Relaxed surfaces of NaNb3O8 (P21/m)

Miller indices refer to the conventional cell with roughly a = 10.4 Å, b = 3.8 Å, c = 8.7 Å, beta = 97.0°. A slab's termination, or an adsorbate's site, needn't be the most stable one. Unless it was free, the lattice is the bulk crystal's, which may come from another functional.

A (001) slab (2 Na, 6 Nb and 16 O atoms), relaxed in r2SCAN:
24
Lattice="3.7963 0 0 0 10.4767 0 0 0 23.4164" pbc="T T F"
Na 0.949 1.555 7.733
O 2.847 3.221 7.893
O 2.847 0.232 8.472
O 2.847 5.868 9.503
Nb 2.847 3.807 9.554
Nb 2.847 0.181 10.239
O 0.949 3.982 10.162
O 2.847 2.107 10.406
O 2.847 8.567 10.497
O 0.949 0.133 10.761
Nb 2.847 6.862 11.041
O 0.949 6.473 11.538
O 2.847 4.547 11.879
Nb 0.949 4.158 12.375
O 2.847 0.41 12.655
O 0.949 2.452 12.919
O 0.949 8.913 13.01
Nb 0.949 0.362 13.177
O 2.847 7.038 13.254
O 0.949 5.152 13.913
Nb 0.949 7.213 13.863
O 0.949 0.311 14.944
O 0.949 7.799 15.523
Na 2.847 9.465 15.683

A (001) slab with OH added as an adsorbate (1 H, 4 Na, 12 Nb and 33 O atoms, net moment 1 μB), relaxed in r2SCAN with the first 24 atoms held:
50
Lattice="7.5927 0 0 0 10.4767 0 0 0 23.4164" pbc="T T F"
Na 0.949 1.555 6.483
Na 4.745 1.555 6.483
O 2.847 3.221 6.643
O 6.644 3.221 6.643
O 2.847 0.232 7.222
O 6.644 0.232 7.222
Nb 2.847 3.807 8.304
Nb 6.644 3.807 8.304
O 2.847 5.868 8.253
O 6.644 5.868 8.253
O 0.949 3.982 8.912
O 4.745 3.982 8.912
Nb 2.847 0.181 8.989
Nb 6.644 0.181 8.989
O 2.847 2.107 9.156
O 6.644 2.107 9.156
O 2.847 8.567 9.247
O 6.644 8.567 9.247
O 0.949 0.133 9.511
O 4.745 0.133 9.511
Nb 2.847 6.862 9.791
Nb 6.644 6.862 9.791
O 0.949 6.473 10.288
O 4.745 6.473 10.288
O 2.848 4.545 10.627
O 6.643 4.545 10.627
Nb 0.949 4.15 11.114
Nb 4.745 4.156 11.129
O 2.849 0.41 11.392
O 6.642 0.41 11.392
O 0.949 2.443 11.636
O 4.745 2.451 11.677
O 0.949 8.915 11.78
O 4.746 8.91 11.754
Nb 0.949 0.339 11.891
Nb 4.745 0.353 11.943
O 2.845 7.035 12.002
O 6.645 7.035 12.002
Nb 0.949 7.182 12.619
Nb 4.745 7.219 12.619
O 0.949 5.135 12.666
O 4.745 5.153 12.664
O 4.745 0.302 13.705
O 0.949 0.392 13.672
O 0.949 7.742 14.28
O 4.746 7.791 14.282
Na 2.8 9.446 14.624
Na 6.69 9.446 14.624
H 0.948 0.904 15.832
O 0.949 10.412 15.838

A (001) slab with OH added as an adsorbate (1 H, 4 Na, 12 Nb and 33 O atoms, net moment 1 μB), relaxed in r2SCAN with the first 24 atoms held:
50
Lattice="7.5927 0 0 0 10.4767 0 0 0 23.4164" pbc="T T F"
Na 0.949 1.555 6.483
Na 4.745 1.555 6.483
O 2.847 3.221 6.643
O 6.644 3.221 6.643
O 2.847 0.232 7.222
O 6.644 0.232 7.222
Nb 2.847 3.807 8.304
Nb 6.644 3.807 8.304
O 2.847 5.868 8.253
O 6.644 5.868 8.253
O 0.949 3.982 8.912
O 4.745 3.982 8.912
Nb 2.847 0.181 8.989
Nb 6.644 0.181 8.989
O 2.847 2.107 9.156
O 6.644 2.107 9.156
O 2.847 8.567 9.247
O 6.644 8.567 9.247
O 0.949 0.133 9.511
O 4.745 0.133 9.511
Nb 2.847 6.862 9.791
Nb 6.644 6.862 9.791
O 0.949 6.473 10.288
O 4.745 6.473 10.288
O 2.827 4.571 10.58
O 6.624 4.577 10.617
Nb 0.907 4.178 11.123
Nb 4.677 4.149 11.161
O 6.674 0.291 11.398
O 2.865 0.516 11.397
O 4.978 2.409 11.448
O 0.889 2.463 11.655
O 4.651 8.95 11.747
O 1.133 8.927 11.773
Nb 0.964 0.381 11.914
Nb 4.757 0.402 11.877
O 6.66 7.19 11.985
O 2.885 6.941 12.053
Nb 0.965 7.23 12.62
Nb 4.752 7.284 12.615
O 0.864 5.188 12.653
O 5.129 5.232 12.701
O 3.489 3.949 12.95
H 3.976 3.402 13.585
O 0.945 0.344 13.684
O 4.752 0.428 13.651
O 0.94 7.819 14.279
O 4.75 7.887 14.272
Na 2.846 9.512 14.375
Na 6.649 9.524 14.413

A (001) slab with OH added as an adsorbate (1 H, 4 Na, 12 Nb and 33 O atoms, net moment 1 μB), relaxed in r2SCAN with the first 24 atoms held:
50
Lattice="7.5927 0 0 0 10.4767 0 0 0 23.4164" pbc="T T F"
Na 0.949 1.555 6.483
Na 4.745 1.555 6.483
O 2.847 3.221 6.643
O 6.644 3.221 6.643
O 2.847 0.232 7.222
O 6.644 0.232 7.222
Nb 2.847 3.807 8.304
Nb 6.644 3.807 8.304
O 2.847 5.868 8.253
O 6.644 5.868 8.253
O 0.949 3.982 8.912
O 4.745 3.982 8.912
Nb 2.847 0.181 8.989
Nb 6.644 0.181 8.989
O 2.847 2.107 9.156
O 6.644 2.107 9.156
O 2.847 8.567 9.247
O 6.644 8.567 9.247
O 0.949 0.133 9.511
O 4.745 0.133 9.511
Nb 2.847 6.862 9.791
Nb 6.644 6.862 9.791
O 0.949 6.473 10.288
O 4.745 6.473 10.288
O 2.875 4.57 10.576
O 6.666 4.583 10.636
Nb 4.807 4.172 11.098
Nb 1.037 4.149 11.187
O 6.61 0.304 11.396
O 2.828 0.505 11.404
O 0.727 2.411 11.451
O 4.794 2.464 11.643
O 1.017 8.95 11.724
O 4.565 8.926 11.767
Nb 0.936 0.411 11.89
Nb 4.731 0.384 11.916
O 6.613 7.161 11.99
O 2.805 6.948 12.053
Nb 4.729 7.244 12.615
Nb 0.934 7.301 12.611
O 0.62 5.249 12.706
O 4.72 5.167 12.656
O 2.169 3.85 13.002
H 2.86 4.527 13.134
O 4.754 0.339 13.683
O 0.925 0.379 13.657
O 4.75 7.819 14.278
O 0.943 7.899 14.269
Na 2.837 9.543 14.407
Na 6.639 9.536 14.444

A (001) slab (4 Na, 12 Nb and 32 O atoms), relaxed in r2SCAN with the first 24 atoms held:
48
Lattice="7.5927 0 0 0 10.4767 0 0 0 23.4164" pbc="T T F"
Na 0.949 1.555 6.483
Na 4.745 1.555 6.483
O 2.847 3.221 6.643
O 6.644 3.221 6.643
O 2.847 0.232 7.222
O 6.644 0.232 7.222
Nb 2.847 3.807 8.304
Nb 6.644 3.807 8.304
O 2.847 5.868 8.253
O 6.644 5.868 8.253
O 0.949 3.982 8.912
O 4.745 3.982 8.912
Nb 2.847 0.181 8.989
Nb 6.644 0.181 8.989
O 2.847 2.107 9.156
O 6.644 2.107 9.156
O 2.847 8.567 9.247
O 6.644 8.567 9.247
O 0.949 0.133 9.511
O 4.745 0.133 9.511
Nb 2.847 6.862 9.791
Nb 6.644 6.862 9.791
O 0.949 6.473 10.288
O 4.745 6.473 10.288
O 2.847 4.546 10.628
O 6.643 4.546 10.629
Nb 0.949 4.157 11.124
Nb 4.745 4.157 11.126
O 2.849 0.41 11.407
O 6.644 0.412 11.405
O 0.949 2.451 11.667
O 4.744 2.452 11.669
O 0.948 8.913 11.758
O 4.747 8.913 11.759
Nb 0.951 0.361 11.928
Nb 4.748 0.361 11.928
O 2.849 7.038 12.001
O 6.646 7.035 12.004
Nb 0.954 7.211 12.611
Nb 4.749 7.212 12.612
O 0.952 5.15 12.663
O 4.746 5.151 12.663
O 0.952 0.312 13.695
O 4.752 0.31 13.695
O 0.97 7.796 14.272
O 4.745 7.8 14.271
Na 2.853 9.462 14.428
Na 6.643 9.481 14.439

A (001) slab (4 Na, 12 Nb and 32 O atoms), relaxed in HSE06+D4 with the first 24 atoms held:
48
Lattice="7.5927 0 0 0 10.4767 0 0 0 23.4164" pbc="T T F"
Na 0.949 1.555 6.483
Na 4.745 1.555 6.483
O 2.847 3.221 6.643
O 6.644 3.221 6.643
O 2.847 0.232 7.222
O 6.644 0.232 7.222
Nb 2.847 3.807 8.304
Nb 6.644 3.807 8.304
O 2.847 5.868 8.253
O 6.644 5.868 8.253
O 0.949 3.982 8.912
O 4.745 3.982 8.912
Nb 2.847 0.181 8.989
Nb 6.644 0.181 8.989
O 2.847 2.107 9.156
O 6.644 2.107 9.156
O 2.847 8.567 9.247
O 6.644 8.567 9.247
O 0.949 0.133 9.511
O 4.745 0.133 9.511
Nb 2.847 6.862 9.791
Nb 6.644 6.862 9.791
O 0.949 6.473 10.288
O 4.745 6.473 10.288
O 2.847 4.54 10.607
O 6.644 4.54 10.607
Nb 0.949 4.154 11.099
Nb 4.745 4.154 11.099
O 2.847 0.408 11.377
O 6.644 0.408 11.377
O 0.949 2.459 11.635
O 4.745 2.459 11.635
O 0.949 8.919 11.743
O 4.745 8.919 11.743
Nb 0.949 0.366 11.882
Nb 4.745 0.366 11.882
O 2.847 7.045 11.964
O 6.644 7.045 11.964
O 0.949 5.157 12.615
O 4.745 5.157 12.615
Nb 0.949 7.217 12.563
Nb 4.745 7.217 12.563
O 0.949 0.323 13.634
O 4.745 0.323 13.634
O 0.949 7.78 14.215
O 4.745 7.78 14.215
Na 2.847 9.478 14.387
Na 6.644 9.478 14.387
